Relaxed surfaces of HgCd3Li8Cl16 (P2/m)

Miller indices refer to the conventional cell with roughly a = 7.7 Å, b = 7.4 Å, c = 10.4 Å, beta = 90.2°. A slab's termination, or an adsorbate's site, needn't be the most stable one. Unless it was free, the lattice is the bulk crystal's, which may come from another functional.

A (110) slab (6 Cd, 32 Cl, 2 Hg and 16 Li atoms), relaxed in r2SCAN+rVV10 with the first 26 atoms held:
56
Lattice="10.4603 0 0 0.0111 10.6516 0 0 0 25.0184" pbc="T T F"
Cl 2.586 0.101 11.076
Cl 0.049 2.708 11.149
Cl 7.802 5.419 11.083
Hg 0 0 11.173
Li 2.611 2.685 11.169
Cl 5.198 2.674 11.189
Cd 5.236 5.326 11.173
Cl 10.422 7.943 11.197
Cl 5.274 7.978 11.157
Li 7.861 7.966 11.177
Cl 2.669 5.233 11.263
Cl 7.885 10.551 11.27
Li 8.982 3.949 12.505
Li 3.77 9.267 12.513
Cl 2.651 2.678 13.736
Cl 7.879 8.002 13.738
Cd 5.23 2.576 13.834
Li 2.611 5.244 13.812
Cl 5.198 5.223 13.823
Cl 0.049 5.264 13.79
Cd 10.466 7.902 13.834
Cl 5.274 10.581 13.846
Cl 7.809 2.474 13.933
Cl 2.592 7.802 13.931
Cl 10.422 10.539 13.879
Li 7.861 10.56 13.857
Cl 0.469 5.271 8.214
Cl 5.166 0.048 8.304
Cl 7.982 2.979 8.289
Li 2.853 4.835 8.27
Cl 2.767 8.082 8.32
Cl 0.124 0.178 8.453
Cl 2.631 2.563 8.546
Cl 5.15 5.418 8.505
Cl 7.749 7.767 8.487
Cd 0.017 2.74 8.581
Cd 5.296 8.196 8.584
Li 2.711 10.643 8.649
Li 7.753 5.366 8.665
Li 6.695 1.342 9.603
Li 1.403 6.803 9.802
Li 6.632 6.655 15.288
Li 2.442 2.204 16.108
Li 8.154 2.408 16.294
Li 2.656 8.017 16.321
Li 10.466 10.505 16.341
Cd 5.237 10.398 16.404
Cl 7.789 0.012 16.503
Cl 5.068 2.374 16.481
Hg 10.409 5.103 16.523
Cl 0.135 8.037 16.483
Cl 2.345 5.166 16.578
Cl 8.026 4.974 16.736
Cl 5.116 7.887 16.686
Cl 0.076 2.239 16.751
Cl 2.672 10.47 16.77

A (011) slab (6 Cd, 32 Cl, 2 Hg and 16 Li atoms), relaxed in r2SCAN+rVV10:
56
Lattice="7.6537 0 0 -0.0152 12.8178 0 0 0 26.4832" pbc="T T F"
Li 1.937 11.589 7.627
Cl 2.028 0.977 8.446
Li 1.938 3.334 8.569
Cl 5.752 1.082 8.715
Cl 7.548 4.232 8.734
Cl 3.967 4.265 8.697
Cl 0.102 10.694 8.658
Cl 3.753 10.674 8.664
Cl 1.907 7.524 8.771
Cl 5.748 7.559 8.756
Li 5.761 9.74 9.547
Li 5.727 3.252 10.066
Cd 3.834 6.394 10.085
Cd 7.645 6.383 10.096
Cd 3.893 0.023 10.153
Hg 7.642 0.083 10.166
Li 1.913 9.487 10.228
Cl 1.93 11.709 11.54
Cl 5.733 5.32 11.642
Cl 5.682 11.549 11.625
Cl 3.945 2.059 11.706
Cl 1.916 5.381 11.708
Cl 0.086 8.529 11.708
Cl 3.713 8.509 11.716
Cl 7.545 2.089 11.766
Li 1.943 3.116 12.482
Li 5.721 9.335 12.632
Li 1.92 7.388 13.17
Li 5.718 1.149 13.313
Li 1.902 12.02 13.851
Li 5.695 5.42 14.001
Cl 0.093 6.448 14.717
Cl 3.926 0.028 14.767
Cl 7.552 0.008 14.775
Cl 1.905 3.216 14.841
Cl 5.722 3.155 14.775
Cl 3.694 6.478 14.777
Cl 5.693 9.645 14.943
Cl 1.941 9.805 14.859
Hg -0.004 8.454 16.317
Cd 3.745 8.513 16.33
Li 5.711 11.867 16.255
Cd 3.804 2.143 16.398
Cd 7.647 2.154 16.387
Li 1.912 5.285 16.417
Li 1.862 11.614 16.936
Cl 1.891 0.978 17.728
Cl 5.732 1.013 17.712
Cl 0.091 4.305 17.749
Cl 3.671 4.271 17.786
Cl 1.886 7.454 17.769
Cl 3.871 10.68 17.819
Cl 7.522 10.66 17.825
Li 5.7 5.203 17.914
Cl 5.611 7.56 18.038
Li 5.687 9.765 18.856

A (100) slab (6 Cd, 32 Cl, 2 Hg and 16 Li atoms), relaxed in r2SCAN+rVV10 with the first 28 atoms held:
56
Lattice="7.4079 0 0 0 10.4603 0 0 0 27.9192" pbc="T T F"
Li 3.704 1.478 11.023
Li 0 3.759 11.007
Cl 1.871 5.263 11.024
Cl 5.537 5.263 11.024
Li 1.865 7.85 11.001
Li 5.543 7.85 11.001
Cl 1.866 10.411 10.971
Cl 5.542 10.411 10.971
Cl 3.704 7.809 12.792
Cl 0 7.874 12.794
Hg 0 0 12.934
Cd 3.704 5.23 12.934
Cl 0 2.586 13.074
Cl 3.704 2.651 13.075
Cl 1.871 5.198 14.844
Cl 5.537 5.198 14.844
Li 3.704 8.982 14.845
Cl 1.866 0.049 14.897
Cl 5.542 0.049 14.897
Li 1.865 2.611 14.866
Li 5.543 2.611 14.866
Li 0 6.702 14.861
Cl 0 2.592 16.621
Cl 3.704 2.669 16.631
Cd 0 0.006 16.761
Cd 3.704 5.236 16.761
Cl 3.704 7.802 16.89
Cl 0 7.879 16.9
Cl 1.799 0.265 7.131
Cl 5.609 0.265 7.131
Cl 1.902 4.955 7.142
Cl 5.506 4.955 7.142
Li 1.849 2.608 7.636
Li 5.559 2.608 7.636
Li 0 6.034 7.779
Li 3.704 9.698 7.844
Cd 3.704 5.275 8.976
Cd 0 10.397 8.968
Cl 0 2.571 9.087
Cl 3.704 2.647 9.084
Cl 0 7.843 9.249
Cl 3.704 7.823 9.238
Cl 1.763 5.258 18.604
Cl 5.645 5.258 18.604
Cl 1.925 10.443 18.573
Cl 5.483 10.443 18.573
Li 3.704 1.56 18.734
Li 0 3.609 18.717
Li 1.902 7.927 18.686
Li 5.506 7.927 18.686
Cd 3.704 5.108 20.321
Cl 3.704 7.528 20.546
Hg 0 0.139 20.596
Cl 0 8.24 20.643
Cl 3.704 2.769 20.807
Cl 0 2.464 20.865

A (111) slab (9 Cd, 48 Cl, 3 Hg and 24 Li atoms), relaxed in r2SCAN+rVV10 with the first 34 atoms held:
84
Lattice="10.6516 0 0 5.1411 11.7416 0 0 0 28.7516" pbc="T T F"
Cl 10.548 2.349 11.906
Cl 7.793 8.271 11.932
Li 7.964 2.327 11.999
Li 5.236 8.198 12.029
Cl 5.416 2.334 12.108
Cl 13.321 8.125 12.077
Li 9.26 6.58 12.663
Cl 7.972 4.623 13.19
Cl 2.668 4.701 13.193
Cd 5.32 4.662 13.191
Cl 5.254 10.471 13.21
Cd 7.891 10.533 13.191
Cl 10.528 10.594 13.172
Li 1.381 2.744 13.719
Cl 7.971 1.198 14.305
Cl 5.225 6.99 14.274
Li 5.405 1.126 14.354
Li 13.329 6.997 14.384
Cl 2.847 1.053 14.45
Cl 10.744 6.974 14.477
Li 14.588 11.249 15.047
Cl 5.423 3.427 15.536
Cd 8.07 3.453 15.562
Cl 10.717 3.479 15.588
Hg 10.641 9.324 15.562
Cl 13.349 9.272 15.563
Cl 7.932 9.376 15.562
Li 6.693 7.398 16.078
Cl 10.537 11.673 16.648
Cl 2.641 5.853 16.674
Li 7.953 11.65 16.741
Cl 8.169 5.707 16.819
Li 10.735 5.78 16.771
Cl 5.405 11.657 16.85
Cl 12.941 10.843 7.093
Cl 10.421 4.842 7.252
Li 10.767 10.957 7.802
Cl 5.364 1.434 8.247
Cl 7.84 7.365 8.281
Cl 10.438 1.274 8.353
Li 13.996 9.28 8.437
Cd 10.379 6.914 8.517
Cl 13.027 7.194 8.486
Cd 7.898 1.251 8.559
Li 10.721 3.544 9.218
Li 6.926 5.494 9.256
Cl 10.357 9.389 9.434
Cl 2.5 3.599 9.612
Cl 8.029 3.525 9.733
Cl 5.279 9.489 9.731
Li 7.818 9.246 9.766
Li 4.034 1.944 10.201
Cl 7.939 11.636 10.743
Hg 0.087 0.116 10.771
Cd 2.563 5.853 10.756
Cl 5.238 5.941 10.838
Cl 13.06 11.714 10.825
Cl 10.564 5.837 10.87
Li 11.797 9.768 11.369
Li 4.165 4.209 17.413
Cl 2.848 2.27 17.857
Cd 13.427 8.103 17.924
Cl 5.386 8.181 17.903
Cd 10.807 2.193 18.004
Cl 8.129 2.319 17.993
Cl 10.77 8.048 17.953
Li 6.717 0.381 18.631
Cl 10.699 4.55 19.012
Li 8.176 4.722 19.039
Cl 7.924 10.517 19.029
Li 5.488 10.54 19.066
Cl 13.517 10.388 19.197
Cl 5.588 4.611 19.349
Li 9.037 8.571 19.443
Cd 3.094 1.208 20.246
Cl 0.446 0.943 20.265
Hg 5.676 6.845 20.306
Cl 13.27 6.98 20.35
Cl 5.47 0.584 20.548
Li 12.428 4.78 20.546
Cl 8.318 6.669 20.492
Li 13.783 9.126 21.109
Cl 5.397 8.938 21.513
Cl 2.897 3.229 21.69

A (11-1) slab (9 Cd, 48 Cl, 3 Hg and 24 Li atoms), relaxed in r2SCAN+rVV10 with the first 34 atoms held:
84
Lattice="10.6516 0 0 -5.1629 11.732 0 0 0 28.7495" pbc="T T F"
Cl 8.152 1.266 11.91
Cl 0.244 7.081 11.936
Li 5.594 1.301 12.026
Li -2.341 7.143 12.009
Cl 3.028 1.298 12.114
Cl 5.763 7.235 12.067
Li 1.728 8.779 12.684
Hg 0.348 4.821 13.196
Cl 3.056 4.79 13.238
Cl 8.291 4.851 13.154
Cl 5.771 10.65 13.202
Cd -2.234 10.687 13.196
Cl 0.413 10.723 13.19
Li 9.619 0.862 13.708
Cl 5.583 2.406 14.325
Cl -2.333 8.343 14.279
Li 3.036 2.498 14.383
Li 5.753 8.34 14.366
Cl 0.451 2.56 14.456
Cl 3.195 8.375 14.482
Li 7.052 4.104 15.056
Cl 3.027 0.184 15.539
Cl 5.735 6.047 15.508
Cl 8.331 0.136 15.6
Cd 5.679 0.16 15.569
Cl 0.46 6.005 15.63
Cd 3.097 6.026 15.569
Li -0.857 7.947 16.082
Cl 3 3.677 16.656
Cl 5.744 9.491 16.682
Li 0.442 3.712 16.772
Cl 0.611 9.646 16.813
Li 3.159 9.553 16.755
Cl 8.528 3.708 16.86
Cl 5.576 4.723 6.952
Cl 2.975 10.453 7.345
Li 5.217 10.575 7.647
Cl 2.959 1.916 8.151
Li 6.574 6.171 8.325
Cl 0.258 8.045 8.308
Hg 5.29 2.654 8.365
Cl 5.582 8.344 8.418
Cl 7.925 2.36 8.465
Cd 2.771 8.298 8.606
Li -0.59 9.912 9.351
Cl 2.878 5.956 9.461
Cl 0.101 0.034 9.581
Li 7.988 0.177 9.58
Cl -2.262 5.951 9.739
Li 0.346 6.03 9.725
Cl 5.608 0.126 9.787
Li 1.751 1.771 10.145
Cl 0.257 3.661 10.684
Cd 8.237 3.568 10.759
Cl -2.346 9.438 10.847
Cd 5.655 9.498 10.849
Cl 5.585 3.653 10.906
Cl 3.029 9.551 10.87
Li 4.254 5.557 11.345
Li -3.369 11.138 17.401
Cl 0.437 1.316 17.914
Cl -2.065 7.21 17.919
Cl 3.096 7.31 17.908
Cl 5.73 1.289 18.008
Cd 8.378 1.434 17.965
Hg 5.85 7.248 18.024
Li 4.4 3.308 18.528
Cl 0.412 4.866 19.038
Li 0.624 10.597 19.003
Cl 3.142 10.798 19.037
Cl 5.911 5.007 19.153
Cl -1.92 10.769 19.302
Li 8.409 4.909 19.426
Li 1.432 6.886 19.505
Cd 0.522 2.604 20.193
Cl 8.613 2.593 20.303
Cd -1.962 8.273 20.276
Cl 6.087 8.611 20.383
Li 5.013 10.638 20.403
Cl 3.071 2.772 20.47
Cl 0.559 8.751 20.535
Li 2.803 0.566 20.952
Cl -1.983 6.143 21.459
Cl 0.626 0.5 21.686

A (010) slab (6 Cd, 32 Cl, 2 Hg and 16 Li atoms), relaxed in r2SCAN+rVV10 with the first 22 atoms held:
56
Lattice="7.6537 0 0 -0.0152 10.4603 0 0 0 29.1976" pbc="T T F"
Hg 0 0 12.733
Cd 3.827 0 12.733
Cl 3.962 2.587 12.733
Cl 7.51 2.586 12.733
Li 1.921 3.761 12.733
Li 5.717 6.699 12.733
Cl 0.128 7.874 12.733
Cl 3.676 7.873 12.733
Cl 5.691 0.046 14.6
Li 5.717 2.608 14.598
Cl 5.736 5.195 14.605
Cl 1.902 5.266 14.605
Li 1.921 7.852 14.598
Cl 1.948 10.414 14.6
Li 1.909 1.481 16.437
Cl 3.952 2.664 16.437
Cl 7.508 2.651 16.437
Cd -0.008 5.23 16.437
Cd 3.819 5.23 16.437
Cl 0.13 7.81 16.437
Cl 3.686 7.796 16.437
Li 5.73 8.979 16.437
Cl 5.74 5.132 7.12
Cl 1.899 4.991 7.164
Li 5.747 2.888 7.56
Cd 3.765 5.332 8.842
Cd 0.048 5.341 8.856
Cl 3.992 2.618 9.03
Cl 0.13 7.874 9.038
Cl 3.685 7.861 9.01
Cl 7.478 2.609 9.052
Li 1.912 1.767 9.412
Li 5.727 8.476 9.729
Li 1.927 7.797 10.737
Cl 1.908 5.202 10.81
Cl 5.733 5.274 10.752
Cl 5.692 0.053 10.878
Li 5.718 2.745 10.918
Cl 1.949 10.425 10.867
Cl 5.739 5.202 18.259
Cl 1.911 5.263 18.251
Li 1.891 7.993 18.252
Cl 5.727 10.432 18.348
Cl 1.928 0.069 18.437
Li 5.755 2.534 18.398
Li 1.983 3.216 19.388
Li 5.771 7.015 19.709
Cl 7.556 2.719 20.131
Cl 0.197 7.811 20.144
Cl 3.677 7.828 20.105
Cl 4.012 2.621 20.162
Cd 3.918 0.081 20.28
Hg 7.634 0.189 20.45
Li 1.943 8.094 21.598
Cl 5.725 10.186 22.05
Cl 2.018 10.327 22.115

A (001) slab (3 Cd, 16 Cl, 1 Hg and 8 Li atoms), relaxed in r2SCAN+rVV10 with the first 14 atoms held:
28
Lattice="7.4079 0 0 0 7.6537 0 0 0 23.4053" pbc="T T F"
Cl 0 3.962 9.823
Li 1.865 5.717 9.844
Li 5.543 5.717 9.844
Cl 0 7.51 9.822
Cl 3.704 3.952 9.9
Cl 3.704 7.508 9.887
Li 0 1.921 10.998
Cl 1.871 5.736 12.431
Cl 5.537 5.736 12.431
Cl 1.871 1.902 12.502
Cl 5.537 1.902 12.502
Cd 3.704 3.819 12.466
Cd 3.704 7.646 12.466
Li 0 5.717 13.935
Cl 1.76 1.932 6.957
Cl 5.648 1.932 6.957
Cl 1.758 5.7 7.069
Cl 5.65 5.7 7.069
Hg 0 7.631 7.226
Cd 0 3.819 7.295
Li 3.704 1.896 8.539
Li 1.519 1.894 14.919
Li 5.889 1.894 14.919
Cl 3.704 0.215 15.067
Cl 3.704 3.604 15.063
Cl 0 0.08 15.175
Cl 0 3.706 15.175
Li 3.704 5.735 15.678

A (011) slab (9 Cd, 48 Cl, 3 Hg and 24 Li atoms), relaxed in r2SCAN+rVV10 with the first 34 atoms held:
84
Lattice="7.6537 0 0 -0.0152 12.8178 0 0 0 32.5287" pbc="T T F"
Li 1.921 3.07 12.393
Li 5.73 9.468 12.386
Li 5.717 1.051 13.248
Li 1.921 7.486 13.235
Li 5.717 5.467 14.09
Li 1.893 11.886 14.098
Cl 5.736 3.158 14.748
Cl 1.948 9.577 14.715
Cl 3.952 0.033 14.781
Cl 7.508 0.022 14.774
Cl 1.902 3.216 14.789
Cl 0.128 6.426 14.77
Cl 3.676 6.425 14.769
Cl 5.676 9.653 14.768
Cd 3.819 2.128 16.264
Cd 7.646 2.128 16.264
Li 1.921 5.331 16.279
Cd 3.812 8.536 16.264
Hg 7.639 8.536 16.264
Li 5.702 11.742 16.25
Cl 5.736 1.04 17.74
Cl 3.686 4.222 17.747
Cl 1.902 1.097 17.78
Cl 0.13 4.233 17.755
Cl 1.948 7.42 17.761
Cl 5.676 7.496 17.814
Cl 3.947 10.648 17.759
Cl 7.495 10.647 17.759
Li 5.73 5.187 18.431
Li 1.906 11.606 18.438
Li 1.921 3.204 19.281
Li 5.702 9.587 19.293
Li 5.717 1.186 20.136
Li 1.893 7.605 20.143
Li 1.931 11.634 7.608
Cl 2.018 0.989 8.464
Li 1.936 3.346 8.547
Cl 0.127 10.698 8.647
Cl 5.76 1.053 8.734
Cl 3.969 4.244 8.717
Cl 7.545 4.219 8.743
Cl 5.746 7.433 8.666
Cl 3.725 10.701 8.671
Cl 1.91 7.501 8.758
Li 5.754 9.649 9.073
Li 5.737 3.263 10.097
Cd 0.003 6.369 10.118
Cd 3.824 6.374 10.112
Cd 3.867 0.051 10.189
Hg 7.648 0.085 10.209
Li 1.906 9.471 10.237
Cl 1.913 11.756 11.613
Cl 3.948 2.102 11.709
Cl 1.913 5.391 11.732
Cl 5.738 5.351 11.676
Cl 0.092 8.535 11.666
Cl 3.719 8.525 11.658
Cl 5.667 11.717 11.716
Cl 7.514 2.136 11.764
Cl 0.124 2.119 20.765
Cl 3.691 2.153 20.82
Cl 1.957 5.356 20.812
Cl 5.71 11.682 20.797
Cl 5.71 5.317 20.916
Cl 3.904 8.548 20.871
Cl 7.532 8.538 20.863
Cl 1.885 11.722 20.853
Cd 3.772 4.204 22.339
Hg 7.645 4.17 22.32
Li 5.718 7.602 22.292
Li 1.902 0.992 22.431
Cd 3.8 10.699 22.416
Cd 7.62 10.704 22.411
Li 1.869 7.424 23.456
Cl 0.093 0.036 23.786
Cl 3.669 0.011 23.811
Cl 1.879 3.202 23.794
Cl 5.713 9.572 23.771
Cl 3.898 6.372 23.858
Cl 7.497 6.375 23.882
Cl 1.877 9.64 23.862
Li 5.703 0.909 23.981
Cl 5.621 3.266 24.064
Li 5.693 5.438 24.92
